Relaxed structures: In0.9375Ga0.0625As0.9375Sb0.0625/In0.75Al0.25As on InAs(001)

Each layer is strained to the substrate's lattice, and an alloy is one quasirandom cell.

A superlattice of the two layers (Al5As47GaIn42Sb), relaxed in r2SCAN:
96
Lattice="8.6069 0 0 0 8.6069 0 0 0 35.84" pbc="T T T"
In 0.007 4.311 0.836
In 4.298 4.313 0.817
In 0.006 8.597 0.844
In 4.298 8.595 0.825
As 2.161 4.31 2.34
As 6.448 4.313 2.327
As 2.171 8.597 2.371
As 6.437 8.595 2.358
In 6.419 2.169 3.847
In 2.189 2.168 3.858
In 2.176 6.435 3.886
In 6.432 6.435 3.879
As 8.604 2.152 5.297
As 4.307 2.248 5.439
As 8.605 6.454 5.359
As 4.306 6.356 5.453
In -0.001 0.029 6.826
In 8.606 4.274 6.829
In 4.305 0.001 6.868
Ga 4.305 4.3 6.862
As 2.134 0.023 8.35
As 2.235 4.279 8.264
As 6.372 4.279 8.265
As 6.474 0.023 8.352
In 2.087 6.433 9.784
In 6.521 6.433 9.785
In 2.169 2.172 9.872
In 6.439 2.172 9.873
As 0 2.161 11.38
As 4.304 2.151 11.419
As 0 6.446 11.38
Sb 4.304 6.459 11.428
In 0 0.005 12.922
In 0 4.3 12.911
In 4.305 0.096 13.038
In 4.305 4.212 13.027
As 2.13 0.022 14.508
As 6.478 0.023 14.512
As 2.119 4.282 14.475
As 6.488 4.28 14.48
In 2.134 2.17 16.036
In 6.475 2.17 16.045
In 2.163 6.437 15.984
In 6.445 6.437 15.988
As 4.302 6.351 17.532
As 0.003 6.456 17.488
As 0.005 2.151 17.563
As 4.3 2.257 17.552
In 4.298 8.6 18.943
In 0.006 4.327 19.031
Al 4.299 4.312 18.956
In 0.007 8.583 19.032
As 2.285 4.325 20.409
As 6.324 4.315 20.387
As 2.187 8.586 20.5
As 6.421 8.597 20.477
In 2.225 2.173 21.943
In 6.384 2.173 21.934
In 2.233 6.433 22.013
In 6.383 6.434 21.963
As 8.604 2.163 23.34
As 8.589 6.448 23.396
As 4.307 2.153 23.569
As 4.334 6.455 23.631
Al 4.322 0.024 24.897
In 8.578 0.025 24.874
Al 4.323 4.28 24.889
In 8.577 4.282 24.871
As 2.257 0.002 26.245
As 2.249 4.301 26.214
As 6.337 0.105 26.34
As 6.348 4.2 26.312
In 2.21 2.168 27.743
Al 6.396 2.17 27.742
In 2.218 6.437 27.741
In 6.393 6.44 27.74
As 8.504 2.155 29.058
As 4.409 2.254 29.24
As 0.001 6.456 29.15
As 4.307 6.357 29.341
In 8.583 0.027 30.619
In 8.584 4.28 30.625
In 4.325 0.028 30.692
Al 4.325 4.28 30.689
As 2.235 4.275 32.042
As 2.129 0.023 32.131
As 6.37 4.297 32.093
As 6.477 0.003 32.184
In 2.156 2.172 33.642
In 2.157 6.432 33.586
In 6.451 6.431 33.646
In 6.452 2.172 33.66
As 0.017 6.445 35.138
As 4.287 6.455 35.135
As 4.298 2.149 35.165
As 0.006 2.159 35.167
